Relaxed structures: Al0.25Ga0.75N/Al0.375Ga0.625N on ZnO(10−10)

Each layer is strained to the substrate's lattice, and an alloy is one quasirandom cell.

A superlattice of the two layers (Al20Ga44N64), relaxed in r2SCAN:
128
Lattice="10.428 0 0 0 6.456 0 0 0 21.5865" pbc="T T T"
N 0.678 1.577 0.946
Ga 3.911 1.612 0.916
Ga 9.126 1.612 0.896
Ga 3.922 4.845 0.914
N 5.907 4.805 0.911
Ga 9.116 4.846 0.891
N 0.669 4.88 0.945
N 5.884 1.653 0.95
Ga 6.509 0.002 1.809
N 8.47 0.002 1.787
Ga 1.302 3.23 1.801
N 3.265 3.231 1.794
Al 6.515 3.23 1.808
N 8.43 3.228 1.771
Al 1.309 6.455 1.809
N 3.236 6.453 1.83
N 0.672 0.002 3.591
Al 3.909 0.003 3.608
N 5.826 0.038 3.644
Ga 9.128 0.007 3.614
N 0.647 3.225 3.628
Ga 3.934 3.225 3.616
N 5.914 3.193 3.61
Ga 9.104 3.221 3.607
Ga 1.314 1.613 4.507
N 3.288 1.581 4.475
Al 6.502 1.608 4.508
N 8.419 1.609 4.498
Ga 1.313 4.842 4.505
N 8.478 4.847 4.496
N 3.294 4.874 4.471
Ga 6.508 4.851 4.503
Ga 3.921 1.616 6.321
N 5.903 1.579 6.314
Ga 9.116 1.613 6.325
Ga 3.911 4.838 6.323
Ga 9.127 4.843 6.331
N 0.67 1.651 6.35
N 0.679 4.805 6.352
N 5.883 4.877 6.351
Ga 1.301 0.001 7.21
N 3.264 0.002 7.199
Al 6.515 0 7.209
Al 1.309 3.226 7.216
N 3.235 3.225 7.236
Ga 6.509 3.229 7.214
N 8.471 3.228 7.218
N 8.43 6.455 7.212
N 0.669 3.229 8.997
Al 3.907 3.23 9.015
Ga 9.124 3.233 9.049
N 5.915 6.418 9.007
Ga 9.1 6.449 9.049
N 0.643 6.453 9.035
Ga 3.932 6.451 9.022
N 5.828 3.265 9.051
Ga 1.303 1.614 9.913
N 3.285 1.645 9.874
Ga 6.515 1.618 9.9
Ga 1.304 4.84 9.916
N 3.278 4.808 9.878
Al 6.511 4.838 9.907
N 8.489 1.62 9.961
N 8.431 4.833 9.962
Ga 3.897 1.609 11.724
N 5.865 1.613 11.731
Al 9.129 1.613 11.737
Ga 3.906 4.845 11.723
N 5.886 4.843 11.695
Al 9.117 4.841 11.731
N 0.613 4.881 11.748
N 0.623 1.574 11.75
Ga 6.529 0 12.607
N 8.507 0 12.561
Ga 1.266 3.229 12.607
N 3.24 3.23 12.595
Ga 6.549 3.228 12.601
N 8.542 3.226 12.605
Al 1.285 6.454 12.606
N 3.215 6.453 12.632
N 0.665 0.002 14.392
Al 3.903 0.003 14.404
N 5.838 0.038 14.442
Ga 9.123 0.005 14.419
N 0.591 3.225 14.434
Ga 3.919 3.224 14.415
N 5.898 3.192 14.442
Al 9.104 3.222 14.422
Ga 1.295 1.617 15.303
N 3.271 1.58 15.267
Al 6.52 1.609 15.301
N 8.45 1.645 15.306
Ga 1.294 4.838 15.301
Ga 6.523 4.848 15.296
N 8.507 4.811 15.304
N 3.278 4.875 15.264
Ga 3.908 1.618 17.109
N 5.89 1.612 17.086
Al 9.117 1.619 17.091
N 0.613 1.654 17.137
N 0.622 4.802 17.139
Ga 3.898 4.839 17.112
N 5.868 4.845 17.124
Al 9.129 4.838 17.096
N 8.506 3.23 17.924
Ga 1.267 0.002 17.992
N 3.241 0.003 17.983
Ga 6.55 0.001 17.997
Al 1.286 3.227 17.993
N 3.216 3.226 18.019
Ga 6.529 3.229 17.996
N 8.543 6.455 17.958
N 0.667 3.231 19.779
Al 3.905 3.231 19.791
Ga 9.124 3.235 19.777
N 5.834 3.267 19.828
N 5.895 6.422 19.841
N 0.594 6.454 19.821
Ga 3.92 6.454 19.802
Al 9.108 6.45 19.776
N 8.492 1.582 20.632
N 8.436 4.877 20.634
Ga 1.303 1.611 20.685
N 3.286 1.648 20.654
Ga 6.515 1.625 20.692
Ga 1.305 4.846 20.687
N 3.28 4.809 20.657
Al 6.512 4.835 20.695
